Relaxed structures: Fm-3m RbI(100) on I-4 Cu2ZnSnS4(100)

2 cells of RbI(100) on 1 of Cu2ZnSnS4(100), with [011] along [010]; the film is strained by +4.3% and +4.1% in the plane and −0.8% along its normal. The learned potential PET-MAD placed the film on the substrate, for up to three pairs of terminations. DFT then relaxed up to 6 Å on each side of the interface, with the rest of the substrate held and the rest of the film rigid, and the same atoms of each slab alone.

The interface (18 Cu, 10 I, 10 Rb, 36 S, 9 Sn and 9 Zn atoms), relaxed in r2SCAN+rVV10:
92
Lattice="5.3958 0 0 0 10.7689 0 0 0 56" pbc="T T F"
S 1.429 9.623 7.044
S 3.938 6.584 7.109
Sn 2.661 8.156 8.357
Zn 5.148 5.97 8.808
Cu 0.255 10.191 8.75
Cu 2.686 2.675 9.576
S 1.24 1.166 9.902
S 4.138 4.163 9.954
S 4.058 9.38 10.032
S 1.423 6.748 10.052
Cu 2.729 5.372 11.329
Cu 0.019 8.05 11.313
Zn 2.709 10.719 11.326
Sn 0.029 2.676 11.417
S 4.102 6.687 12.628
S 1.262 9.462 12.666
S 3.975 1.28 12.791
S 1.463 4.11 12.763
Cu 0 0 14.055
Cu 2.698 2.692 14.055
Zn 0 5.385 14.055
Sn 2.698 8.077 14.055
S 1.393 1.3 15.325
S 3.968 4.085 15.36
S 4.125 9.469 15.448
S 1.305 6.684 15.482
Zn 2.698 0 16.753
Sn 0 2.692 16.753
Cu 2.698 5.385 16.753
Cu 0 8.077 16.753
S 4.091 6.684 18.023
S 1.428 4.085 18.146
S 1.27 9.469 18.058
S 4.003 1.3 18.18
Cu 0 0 19.451
Cu 2.698 2.692 19.451
Zn 0 5.385 19.451
Sn 2.698 8.077 19.451
S 1.393 1.3 20.721
S 3.968 4.085 20.756
S 4.125 9.469 20.843
S 1.305 6.684 20.878
Zn 2.698 0 22.149
Sn 0 2.692 22.149
Cu 2.698 5.385 22.149
Cu 0 8.077 22.149
S 4.091 6.684 23.419
S 1.428 4.085 23.541
S 1.27 9.469 23.454
S 4.003 1.3 23.576
Cu 0 0 24.846
Cu 2.698 2.692 24.846
Zn 0 5.385 24.846
Sn 2.698 8.077 24.846
S 1.428 1.279 26.124
S 3.932 4.112 26.135
S 4.133 9.465 26.241
S 1.286 6.688 26.27
Sn 5.349 2.663 27.476
Cu 2.629 5.338 27.557
Cu 5.377 8.06 27.591
Zn 2.693 10.719 27.601
S 3.965 6.723 28.801
S 1.355 9.354 28.878
S 4.165 1.175 29.026
S 1.256 4.133 28.96
Cu 2.719 2.673 29.42
Zn 0.248 5.956 30.034
Cu 5.168 10.192 30.129
Sn 2.807 8.127 30.527
S 1.362 6.684 31.76
S 3.869 9.783 31.806
I 4.135 1.713 34.198
Rb 1.265 9.555 34.283
Rb 1.42 4.292 34.441
I 4.07 6.829 34.515
Rb 4.05 1.594 37.924
I 1.348 9.686 37.94
I 1.352 4.262 38.025
Rb 4.047 6.973 38.043
I 4.035 1.6 41.618
Rb 1.337 4.292 41.618
I 4.035 6.984 41.618
Rb 1.337 9.677 41.618
Rb 4.046 1.61 45.263
I 1.33 4.293 45.257
Rb 4.046 6.995 45.263
I 1.33 9.678 45.257
I 4.034 1.604 48.912
Rb 1.339 4.297 48.871
I 4.034 6.988 48.912
Rb 1.339 9.681 48.871

The strained slab of Fm-3m RbI(100) alone (10 I and 10 Rb atoms), relaxed in r2SCAN+rVV10:
20
Lattice="5.3958 0 0 0 10.7689 0 0 0 28" pbc="T T F"
I 4.015 1.622 6.705
Rb 1.319 4.313 6.744
I 4.015 7.007 6.705
Rb 1.319 9.697 6.744
Rb 4.018 1.617 10.36
I 1.319 4.311 10.363
Rb 4.018 7.002 10.36
I 1.319 9.695 10.363
I 4.017 1.614 14.001
Rb 1.319 4.306 14.001
I 4.017 6.999 14.001
Rb 1.319 9.691 14.001
Rb 4.028 1.625 17.645
I 1.312 4.308 17.64
Rb 4.028 7.009 17.645
I 1.312 9.692 17.64
I 4.016 1.618 21.295
Rb 1.32 4.311 21.253
I 4.016 7.003 21.295
Rb 1.32 9.696 21.253

The interface (18 Cu, 10 I, 10 Rb, 36 S, 9 Sn and 9 Zn atoms), relaxed in r2SCAN+rVV10:
92
Lattice="5.3958 0 0 0 10.7689 0 0 0 56" pbc="T T F"
S 1.843 4.797 7.572
S 3.369 6.274 7.676
Sn 2.123 8.341 8.786
Zn 5.387 5.524 8.961
Cu 2.264 3.329 9.161
Cu 0.347 10.395 9.551
S 1.499 1.409 10.094
S 4.068 4.079 10.247
S 4.008 9.297 10.259
S 1.252 6.74 10.47
Sn 0.036 2.68 11.649
Cu 2.706 5.37 11.565
Zn 2.773 10.751 11.558
Cu 5.345 8.118 11.712
S 4.066 6.667 12.916
S 1.294 9.521 12.927
S 4.011 1.289 13.042
S 1.458 4.083 13.025
Cu 0 0 14.322
Cu 2.698 2.692 14.322
Zn 0 5.385 14.322
Sn 2.698 8.077 14.322
S 1.393 1.3 15.592
S 3.968 4.085 15.627
S 1.305 6.684 15.749
S 4.125 9.469 15.715
Zn 2.698 0 17.02
Sn 0 2.692 17.02
Cu 2.698 5.385 17.02
Cu 0 8.077 17.02
S 4.091 6.684 18.29
S 1.27 9.469 18.325
S 4.003 1.3 18.447
S 1.428 4.085 18.413
Cu 0 0 19.718
Cu 2.698 2.692 19.718
Zn 0 5.385 19.718
Sn 2.698 8.077 19.718
S 1.393 1.3 20.988
S 3.968 4.085 21.023
S 1.305 6.684 21.145
S 4.125 9.469 21.11
Zn 2.698 0 22.416
Sn 0 2.692 22.416
Cu 2.698 5.385 22.416
Cu 0 8.077 22.416
S 4.091 6.684 23.686
S 1.27 9.469 23.721
S 4.003 1.3 23.843
S 1.428 4.085 23.808
Cu 0 0 25.113
Cu 2.698 2.692 25.113
Zn 0 5.385 25.113
Sn 2.698 8.077 25.113
S 1.398 1.289 26.402
S 3.95 4.055 26.425
S 1.325 6.668 26.511
S 4.084 9.536 26.512
Cu 0.059 8.137 27.686
Sn 5.33 2.61 27.811
Cu 2.674 5.366 27.828
Zn 2.622 0.001 27.907
S 4.127 6.757 28.888
S 1.312 4.07 29.144
S 1.279 9.381 29.146
S 3.969 1.314 29.462
Cu 3.095 3.254 30.206
Zn 5.374 5.536 30.365
Sn 3.2 8.43 30.496
Cu 5.15 10.384 30.476
S 1.931 6.329 31.632
S 3.469 4.812 31.722
I 0.642 10.087 33.044
Rb 3.363 1.718 33.579
Rb 4.356 6.925 34.002
I 0.681 3.854 34.201
Rb 0.734 9.769 37.426
I 3.426 1.518 37.459
I 3.407 7.077 37.459
Rb 0.758 4.218 37.592
Rb 3.42 1.601 41.121
I 0.722 4.294 41.121
Rb 3.42 6.986 41.121
I 0.722 9.678 41.121
I 3.413 1.603 44.76
Rb 0.734 4.304 44.765
I 3.413 6.987 44.76
Rb 0.734 9.689 44.765
Rb 3.421 1.606 48.373
I 0.721 4.298 48.415
Rb 3.421 6.991 48.373
I 0.721 9.682 48.415
